Relaxed structures: P-4m2 InGaAs2(100) [zincblende (110)] on R-3m Ba2PCl(10-14)

5 cells of InGaAs2(100) on 3 of Ba2PCl(10-14), with [02-1] along [3-2-1-1]; the film is strained by +4.1% and +0.3% in the plane and −1.6% along its normal. The learned potential PET-MAD placed the film on the substrate, for up to three pairs of terminations. DFT then relaxed up to 6 Å on each side of the interface, with the rest of the substrate held and the rest of the film rigid, and the same atoms of each slab alone.

The interface (60 As, 42 Ba, 21 Cl, 30 Ga, 30 In and 21 P atoms), relaxed in r2SCAN+rVV10:
204
Lattice="4.6446 9.1735 0 -9.2891 9.1735 0 0 0 60.48" pbc="T T F"
Ba -6.969 11.421 7.589
Ba -2.325 11.421 7.589
Ba 2.32 11.421 7.589
P -0.005 4.255 7.709
Cl -4.64 8.939 7.691
Cl 0.004 8.939 7.691
P -4.649 13.429 7.709
P -0.005 13.429 7.709
Cl -4.64 18.112 7.691
Ba -2.326 6.428 7.766
Ba 2.319 6.428 7.766
Ba -2.326 15.601 7.766
Ba -0.003 4.469 10.805
Ba -4.648 13.643 10.805
Ba -0.003 13.643 10.805
P -2.325 6.609 10.892
P 2.32 6.609 10.892
Cl -6.965 11.198 10.854
Cl -2.321 11.198 10.854
Cl 2.324 11.198 10.854
P -2.325 15.782 10.892
Ba -4.644 8.75 11.004
Ba 0 8.75 11.004
Ba -4.644 17.923 11.004
Ba -2.322 6.79 14.069
Ba 2.322 6.79 14.069
Ba -2.322 15.963 14.069
Cl 0 4.354 14.172
P -4.645 8.941 14.172
P 0 8.941 14.172
Cl -4.645 13.527 14.172
Cl 0 13.527 14.172
P -4.645 18.114 14.172
Ba -6.967 11.091 14.274
Ba -2.322 11.091 14.274
Ba 2.322 11.091 14.274
Ba -4.645 9.142 17.332
Ba 0 9.142 17.332
Ba -4.645 18.315 17.332
Cl -2.322 6.706 17.435
Cl 2.322 6.706 17.435
P -6.967 11.292 17.435
P -2.322 11.292 17.435
P 2.322 11.292 17.435
Cl -2.322 15.879 17.435
Ba 0 4.269 17.538
Ba -4.645 13.443 17.538
Ba 0 13.443 17.538
Ba -2.322 2.32 20.595
Ba -6.967 11.493 20.595
Ba -2.322 11.493 20.595
P 0 4.47 20.698
Cl -4.645 9.057 20.698
Cl 0 9.057 20.698
P -4.645 13.644 20.698
P 0 13.644 20.698
Cl -4.645 18.231 20.698
Ba -2.322 6.621 20.801
Ba 2.322 6.621 20.801
Ba -2.322 15.795 20.801
Ba -0.015 4.656 23.82
Ba -4.649 13.766 23.83
Ba -4.631 4.621 23.87
P -2.315 15.975 23.949
P -2.391 6.83 24.021
P 2.374 6.792 23.96
Ba 0 8.919 24.028
Cl -7.048 11.349 23.994
Cl -2.315 11.328 24.064
Cl 2.39 11.332 24.071
Ba -4.703 8.971 24.173
Ba -4.614 18.067 24.262
Cl -0.038 4.359 26.901
Cl -4.457 13.352 26.893
Ba 2.266 6.732 27.117
P 0.035 8.95 27.063
Cl 0.081 13.456 27.098
Ba -2.286 15.886 27.1
Ba -2.285 6.879 27.247
P -4.904 9.248 27.358
Ba -2.206 11.056 27.434
Ba 2.31 11.037 27.473
P -4.643 18.036 27.65
Ba -7.085 11.445 27.99
In -5.252 8.89 29.905
In -4.585 16.899 29.963
As -5.818 14.393 30.066
As -0.27 3.306 30.24
As -6.74 6.776 30.286
As -2.691 8.657 30.26
As 0.738 10.636 30.292
In 1.012 5.501 30.786
In -2.733 3.646 30.977
In -1.715 10.91 31.032
As -6.329 10.829 31.914
As 3.907 9.044 32.171
Ga -5.292 13.107 32.152
Ga 0.478 2.042 32.25
Ga 1.464 9.436 32.336
As -2.762 12.834 32.34
As -3.64 5.543 32.41
As 0.155 7.301 32.407
Ga -2.31 7.649 32.426
Ga -1.505 15.01 32.395
In -5.663 9.528 34.181
As -0.18 3.326 34.319
As -5.768 14.336 34.305
In -4.699 16.768 34.28
In -2.777 3.914 34.377
In 0.95 5.717 34.393
As -6.743 7.101 34.404
As -3.062 8.905 34.396
As 0.716 10.704 34.352
In -1.897 11.263 34.37
Ga 0.434 2.09 36.367
As -3.58 5.419 36.366
As 0.136 7.253 36.366
Ga -2.353 7.594 36.367
As 3.851 9.088 36.366
Ga 1.363 9.429 36.367
As -6.367 10.923 36.366
As -2.651 12.757 36.366
Ga -5.14 13.098 36.367
Ga -1.424 14.933 36.367
As -0.223 3.364 38.398
In -2.818 3.921 38.398
In 0.897 5.756 38.398
As -6.726 7.034 38.398
As -3.01 8.868 38.398
In -5.605 9.425 38.398
As 0.706 10.703 38.398
In -1.889 11.26 38.398
As -5.797 14.373 38.398
In -4.676 16.764 38.398
Ga 0.434 2.09 40.43
As -3.58 5.419 40.43
As 0.136 7.253 40.43
Ga -2.353 7.594 40.43
As 3.851 9.088 40.43
Ga 1.363 9.429 40.43
As -6.367 10.923 40.43
As -2.651 12.757 40.43
Ga -5.14 13.098 40.43
Ga -1.424 14.933 40.43
As -0.223 3.364 42.461
In -2.818 3.921 42.462
In 0.897 5.756 42.462
As -6.726 7.034 42.461
As -3.01 8.868 42.461
In -5.605 9.425 42.462
As 0.706 10.703 42.461
In -1.889 11.26 42.462
As -5.797 14.373 42.461
In -4.676 16.764 42.462
Ga 0.434 2.09 44.493
As -3.58 5.419 44.493
As 0.136 7.253 44.493
Ga -2.353 7.594 44.493
As 3.851 9.088 44.493
Ga 1.363 9.429 44.493
As -6.367 10.923 44.493
As -2.651 12.757 44.493
Ga -5.14 13.098 44.493
Ga -1.424 14.933 44.493
As -0.223 3.364 46.524
In -2.818 3.921 46.525
In 0.897 5.756 46.525
As -6.726 7.034 46.524
As -3.01 8.868 46.524
In -5.605 9.425 46.525
As 0.706 10.703 46.524
In -1.889 11.26 46.525
As -5.797 14.373 46.524
In -4.676 16.764 46.525
Ga 0.437 2.074 48.531
Ga -2.349 7.578 48.531
Ga 1.366 9.413 48.531
Ga -5.136 13.082 48.531
Ga -1.421 14.917 48.531
As -3.569 5.387 48.587
As 0.147 7.222 48.587
As 3.863 9.057 48.587
As -6.355 10.892 48.587
As -2.64 12.726 48.587
As -0.235 3.389 50.547
As -6.738 7.058 50.547
As -3.022 8.893 50.547
As 0.694 10.727 50.547
As -5.809 14.397 50.547
In -2.829 3.945 50.718
In 0.887 5.78 50.718
In -5.616 9.449 50.718
In -1.9 11.284 50.718
In -4.687 16.788 50.718
Ga 0.604 1.739 52.136
Ga -2.183 7.243 52.136
Ga 1.533 9.078 52.136
Ga -4.969 12.747 52.136
Ga -1.254 14.582 52.136
As -3.545 5.326 52.886
As 0.171 7.161 52.886
As 3.886 8.996 52.886
As -6.332 10.831 52.886
As -2.616 12.665 52.886

The strained slab of P-4m2 InGaAs2(100) [zincblende (110)] alone (60 As, 30 Ga and 30 In atoms), relaxed in r2SCAN+rVV10:
120
Lattice="4.6446 9.1735 0 -9.2891 9.1735 0 0 0 35.84" pbc="T T F"
As -0.145 3.18 6.53
As -6.647 6.851 6.531
As -2.93 8.686 6.531
As 0.785 10.521 6.53
As -5.718 14.188 6.531
In -2.63 3.533 7.173
In 1.085 5.366 7.173
In -5.416 9.036 7.172
In -1.7 10.871 7.173
In -4.488 16.373 7.173
Ga 0.421 2.08 8.671
As -3.591 5.406 8.704
As 0.124 7.24 8.703
Ga -2.366 7.585 8.671
As 3.839 9.075 8.702
Ga 1.349 9.419 8.671
As -6.377 10.909 8.702
As -2.662 12.745 8.702
Ga -5.152 13.088 8.671
Ga -1.436 14.925 8.671
As -0.212 3.331 10.754
In -2.814 3.905 10.774
In 0.901 5.739 10.774
As -6.715 7.001 10.755
As -3 8.835 10.755
In -5.602 9.408 10.774
As 0.717 10.671 10.755
In -1.886 11.243 10.774
As -5.785 14.34 10.754
In -4.672 16.748 10.774
Ga 0.426 2.072 12.79
As -3.587 5.401 12.79
As 0.128 7.235 12.79
Ga -2.36 7.576 12.79
As 3.844 9.07 12.79
Ga 1.355 9.411 12.79
As -6.374 10.905 12.79
As -2.658 12.739 12.79
Ga -5.147 13.08 12.79
Ga -1.431 14.915 12.79
As -0.231 3.346 14.821
In -2.826 3.903 14.822
In 0.89 5.738 14.822
As -6.733 7.016 14.821
As -3.018 8.85 14.821
In -5.613 9.407 14.822
As 0.698 10.685 14.821
In -1.897 11.242 14.822
As -5.804 14.354 14.821
In -4.684 16.746 14.822
Ga 0.426 2.072 16.853
As -3.587 5.401 16.853
As 0.128 7.235 16.853
Ga -2.36 7.576 16.853
As 3.844 9.07 16.853
Ga 1.355 9.411 16.853
As -6.374 10.905 16.853
As -2.658 12.739 16.853
Ga -5.147 13.08 16.853
Ga -1.431 14.915 16.853
As -0.231 3.346 18.884
In -2.826 3.903 18.885
In 0.89 5.738 18.885
As -6.733 7.016 18.884
As -3.018 8.85 18.884
In -5.613 9.407 18.885
As 0.698 10.685 18.884
In -1.897 11.242 18.885
As -5.804 14.354 18.884
In -4.684 16.746 18.885
Ga 0.426 2.072 20.916
As -3.587 5.401 20.916
As 0.128 7.235 20.916
Ga -2.36 7.576 20.916
As 3.844 9.07 20.916
Ga 1.355 9.411 20.916
As -6.374 10.905 20.916
As -2.658 12.739 20.916
Ga -5.147 13.08 20.916
Ga -1.431 14.915 20.916
As -0.231 3.346 22.948
In -2.826 3.903 22.948
In 0.89 5.738 22.948
As -6.733 7.016 22.948
As -3.018 8.85 22.948
In -5.613 9.407 22.948
As 0.698 10.685 22.948
In -1.897 11.242 22.948
As -5.804 14.354 22.948
In -4.684 16.746 22.948
Ga 0.43 2.056 24.955
As -3.576 5.369 25.01
As 0.14 7.204 25.01
Ga -2.357 7.56 24.955
As 3.855 9.039 25.01
Ga 1.359 9.395 24.955
As -6.363 10.873 25.01
As -2.647 12.708 25.01
Ga -5.144 13.064 24.955
Ga -1.428 14.899 24.955
As -0.243 3.371 26.971
As -6.745 7.04 26.971
As -3.03 8.875 26.971
As 0.686 10.709 26.971
As -5.816 14.379 26.971
In -2.836 3.927 27.142
In 0.879 5.761 27.142
In -5.623 9.431 27.142
In -1.908 11.266 27.142
In -4.694 16.77 27.142
Ga 0.597 1.721 28.56
Ga -2.19 7.225 28.56
Ga 1.526 9.06 28.56
Ga -4.977 12.729 28.56
Ga -1.261 14.564 28.56
As -3.552 5.308 29.31
As 0.163 7.143 29.31
As 3.879 8.978 29.31
As -6.339 10.812 29.31
As -2.623 12.647 29.31

The interface (60 As, 42 Ba, 21 Cl, 30 Ga, 30 In and 21 P atoms), relaxed in r2SCAN+rVV10:
204
Lattice="4.6446 9.1735 0 -9.2891 9.1735 0 0 0 60.48" pbc="T T F"
Ba -6.969 11.421 7.604
Ba -2.325 11.421 7.604
Ba 2.32 11.421 7.604
P -0.005 4.255 7.724
Cl -4.64 8.939 7.706
Cl 0.004 8.939 7.706
P -4.649 13.429 7.724
P -0.005 13.429 7.724
Cl -4.64 18.112 7.706
Ba -2.326 6.428 7.781
Ba 2.319 6.428 7.781
Ba -2.326 15.601 7.781
Ba -0.003 4.469 10.82
Ba -4.648 13.643 10.82
Ba -0.003 13.643 10.82
P -2.325 6.609 10.907
P 2.32 6.609 10.907
Cl -6.965 11.198 10.868
Cl -2.321 11.198 10.868
Cl 2.324 11.198 10.868
P -2.325 15.782 10.907
Ba -4.644 8.75 11.019
Ba 0 8.75 11.019
Ba -4.644 17.923 11.019
Ba -2.322 6.79 14.084
Ba 2.322 6.79 14.084
Ba -2.322 15.963 14.084
Cl 0 4.354 14.187
P -4.645 8.941 14.187
P 0 8.941 14.187
Cl -4.645 13.527 14.187
Cl 0 13.527 14.187
P -4.645 18.114 14.187
Ba -6.967 11.091 14.289
Ba -2.322 11.091 14.289
Ba 2.322 11.091 14.289
Ba -4.645 9.142 17.347
Ba 0 9.142 17.347
Ba -4.645 18.315 17.347
Cl -2.322 6.706 17.45
Cl 2.322 6.706 17.45
P -6.967 11.292 17.45
P -2.322 11.292 17.45
P 2.322 11.292 17.45
Cl -2.322 15.879 17.45
Ba 0 4.269 17.553
Ba -4.645 13.443 17.553
Ba 0 13.443 17.553
Ba -2.322 2.32 20.61
Ba -6.967 11.493 20.61
Ba -2.322 11.493 20.61
P 0 4.47 20.713
Cl -4.645 9.057 20.713
Cl 0 9.057 20.713
P -4.645 13.644 20.713
P 0 13.644 20.713
Cl -4.645 18.231 20.713
Ba -2.322 6.621 20.816
Ba 2.322 6.621 20.816
Ba -2.322 15.795 20.816
Ba -4.636 13.817 23.831
Ba 0.01 4.615 23.884
Cl -2.372 11.292 23.861
Ba -0.027 13.74 23.861
P -6.892 6.805 23.976
P -2.339 6.799 23.969
P 2.268 6.808 24.059
Cl -6.904 11.335 24.104
Cl 2.324 11.314 24.084
Ba -4.636 18.089 24.056
Ba -0.06 8.948 24.172
Ba -4.615 8.91 24.29
Cl -4.478 13.306 26.856
Cl 0.169 13.3 26.974
Cl 0.039 4.322 27.087
Ba -2.381 6.649 27.1
P -4.595 18.116 27.089
Ba -2.398 15.886 27.153
Ba 2.394 6.866 27.279
P -0.289 9.167 27.367
Ba 2.475 11.057 27.497
Ba -7.006 11.066 27.551
P -4.706 8.866 27.906
Ba -2.496 11.361 28.48
Ga -0.443 8.675 29.608
Ga -4.611 7.798 29.998
As -1.411 14.633 30.091
As -2.171 7.06 30.234
As 1.942 8.97 30.165
As 0.525 1.9 30.292
As -5.155 12.875 30.256
Ga -3.7 14.773 30.882
Ga -1.778 1.855 31.092
Ga 1.845 3.789 31.079
As -1.667 10.764 32.091
As -5.315 8.954 32.215
In -7.872 9.535 32.315
In -0.745 13.207 32.275
In -1.546 5.907 32.431
In -4.228 11.364 32.354
As -2.734 3.539 32.502
In 2.285 7.764 32.467
As -4.447 16.374 32.53
As 1.051 5.448 32.593
Ga -1.116 9.661 34.296
As 0.542 1.849 34.374
As -2.283 7.433 34.436
Ga -4.764 7.759 34.363
As 1.394 9.248 34.435
As -5.026 12.87 34.399
As -1.3 14.721 34.388
Ga -1.968 2.204 34.474
Ga 1.781 4.023 34.503
Ga -3.766 15.033 34.498
As -2.62 3.512 36.452
As 1.096 5.346 36.452
In -1.499 5.903 36.453
In 2.216 7.738 36.453
As -5.407 9.016 36.452
In -8.002 9.573 36.453
As -1.691 10.851 36.452
In -4.286 11.407 36.453
In -0.57 13.242 36.453
As -4.478 16.355 36.452
As 0.526 1.897 38.484
Ga -1.963 2.238 38.484
Ga 1.753 4.072 38.484
As -2.261 7.401 38.484
Ga -4.749 7.742 38.484
As 1.455 9.236 38.484
Ga -1.034 9.576 38.484
As -5.048 12.905 38.484
As -1.332 14.74 38.484
Ga -3.82 15.081 38.484
As -2.62 3.512 40.515
As 1.096 5.346 40.515
In -1.499 5.903 40.516
In 2.216 7.738 40.516
As -5.407 9.016 40.515
In -8.002 9.573 40.516
As -1.691 10.851 40.515
In -4.286 11.407 40.516
In -0.57 13.242 40.516
As -4.478 16.355 40.515
As 0.526 1.897 42.547
Ga -1.963 2.238 42.547
Ga 1.753 4.072 42.547
As -2.261 7.401 42.547
Ga -4.749 7.742 42.547
As 1.455 9.236 42.547
Ga -1.034 9.576 42.547
As -5.048 12.905 42.547
As -1.332 14.74 42.547
Ga -3.82 15.081 42.547
As -2.62 3.512 44.578
As 1.096 5.346 44.578
In -1.499 5.903 44.579
In 2.216 7.738 44.579
As -5.407 9.016 44.578
In -8.002 9.573 44.579
As -1.691 10.851 44.578
In -4.286 11.407 44.579
In -0.57 13.242 44.579
As -4.478 16.355 44.578
As 0.526 1.897 46.61
Ga -1.963 2.238 46.611
Ga 1.753 4.072 46.611
As -2.261 7.401 46.61
Ga -4.749 7.742 46.611
As 1.455 9.236 46.61
Ga -1.034 9.576 46.611
As -5.048 12.905 46.61
As -1.332 14.74 46.61
Ga -3.82 15.081 46.611
As -2.601 3.497 48.647
As 1.115 5.331 48.647
In -1.486 5.903 48.626
In 2.229 7.738 48.626
As -5.387 9.001 48.647
In -7.989 9.572 48.626
As -1.672 10.835 48.647
In -4.273 11.407 48.626
In -0.558 13.242 48.626
As -4.458 16.339 48.647
As 0.522 1.903 50.695
Ga -1.967 2.246 50.728
Ga 1.749 4.08 50.728
As -2.264 7.407 50.695
Ga -4.753 7.75 50.728
As 1.451 9.242 50.695
Ga -1.038 9.585 50.728
As -5.051 12.912 50.695
As -1.336 14.746 50.695
Ga -3.825 15.089 50.728
In -1.303 5.531 52.225
In 2.413 7.366 52.225
In -7.805 9.201 52.225
In -4.09 11.036 52.225
In -0.374 12.87 52.225
As -2.534 3.347 52.868
As 1.182 5.181 52.868
As -5.32 8.851 52.868
As -1.605 10.685 52.868
As -4.391 16.19 52.868

The strained slab of P-4m2 InGaAs2(100) [zincblende (110)] alone (60 As, 30 Ga and 30 In atoms), relaxed in r2SCAN+rVV10:
120
Lattice="4.6446 9.1735 0 -9.2891 9.1735 0 0 0 35.84" pbc="T T F"
As 0.558 1.784 6.535
As -2.229 7.287 6.534
As 1.486 9.123 6.534
As -5.015 12.792 6.534
As -1.3 14.626 6.534
Ga -1.79 1.853 7.3
Ga -4.577 7.356 7.301
Ga -0.861 9.191 7.3
Ga -7.363 12.861 7.3
Ga -3.647 14.695 7.301
In -1.514 5.906 8.7
In 2.202 7.741 8.7
In -8.016 9.576 8.7
In -4.301 11.41 8.7
In -0.585 13.245 8.7
As -2.639 3.521 8.872
As 1.076 5.356 8.872
As -5.426 9.025 8.872
As -1.711 10.859 8.872
As -4.497 16.364 8.872
As 0.527 1.849 10.824
As -2.26 7.353 10.824
As 1.456 9.188 10.824
As -5.046 12.857 10.824
As -1.331 14.692 10.824
Ga -1.966 2.203 10.889
Ga 1.75 4.038 10.889
Ga -4.752 7.707 10.889
Ga -1.037 9.542 10.889
Ga -3.823 15.046 10.889
As -2.626 3.494 12.892
As 1.09 5.329 12.892
In -1.505 5.885 12.893
In 2.21 7.72 12.893
As -5.413 8.998 12.892
In -8.008 9.555 12.893
As -1.697 10.833 12.892
In -4.292 11.389 12.893
In -0.576 13.224 12.893
As -4.484 16.337 12.892
As 0.52 1.879 14.924
Ga -1.969 2.22 14.924
Ga 1.747 4.054 14.924
As -2.267 7.383 14.924
Ga -4.755 7.724 14.924
As 1.449 9.217 14.924
Ga -1.04 9.559 14.924
As -5.054 12.887 14.924
As -1.338 14.722 14.924
Ga -3.826 15.063 14.924
As -2.626 3.494 16.955
As 1.09 5.329 16.955
In -1.505 5.885 16.956
In 2.21 7.72 16.956
As -5.413 8.998 16.955
In -8.008 9.555 16.956
As -1.697 10.833 16.955
In -4.292 11.389 16.956
In -0.576 13.224 16.956
As -4.484 16.337 16.955
As 0.52 1.879 18.987
Ga -1.969 2.22 18.987
Ga 1.747 4.054 18.987
As -2.267 7.383 18.987
Ga -4.755 7.724 18.987
As 1.449 9.217 18.987
Ga -1.04 9.559 18.987
As -5.054 12.887 18.987
As -1.338 14.722 18.987
Ga -3.826 15.063 18.987
As -2.626 3.494 21.018
As 1.09 5.329 21.018
In -1.505 5.885 21.019
In 2.21 7.72 21.019
As -5.413 8.998 21.018
In -8.008 9.555 21.019
As -1.697 10.833 21.018
In -4.292 11.389 21.019
In -0.576 13.224 21.019
As -4.484 16.337 21.018
As 0.52 1.879 23.05
Ga -1.969 2.22 23.05
Ga 1.747 4.054 23.05
As -2.267 7.383 23.05
Ga -4.755 7.724 23.05
As 1.449 9.217 23.05
Ga -1.04 9.559 23.05
As -5.054 12.887 23.05
As -1.338 14.722 23.05
Ga -3.826 15.063 23.05
As -2.607 3.478 25.086
As 1.109 5.313 25.086
In -1.493 5.885 25.066
In 2.223 7.72 25.066
As -5.393 8.983 25.086
In -7.995 9.554 25.066
As -1.678 10.817 25.086
In -4.279 11.389 25.066
In -0.564 13.224 25.066
As -4.465 16.321 25.086
As 0.516 1.885 27.135
As -2.271 7.389 27.135
As 1.445 9.224 27.135
As -5.057 12.893 27.135
As -1.342 14.728 27.135
Ga -1.973 2.228 27.167
Ga 1.743 4.062 27.167
Ga -4.76 7.732 27.167
Ga -1.044 9.567 27.167
Ga -3.831 15.071 27.167
In -1.309 5.513 28.664
In 2.407 7.348 28.664
In -7.811 9.183 28.664
In -4.096 11.018 28.664
In -0.38 12.852 28.664
As -2.54 3.329 29.307
As 1.176 5.163 29.307
As -5.327 8.833 29.307
As -1.611 10.668 29.307
As -4.398 16.172 29.307
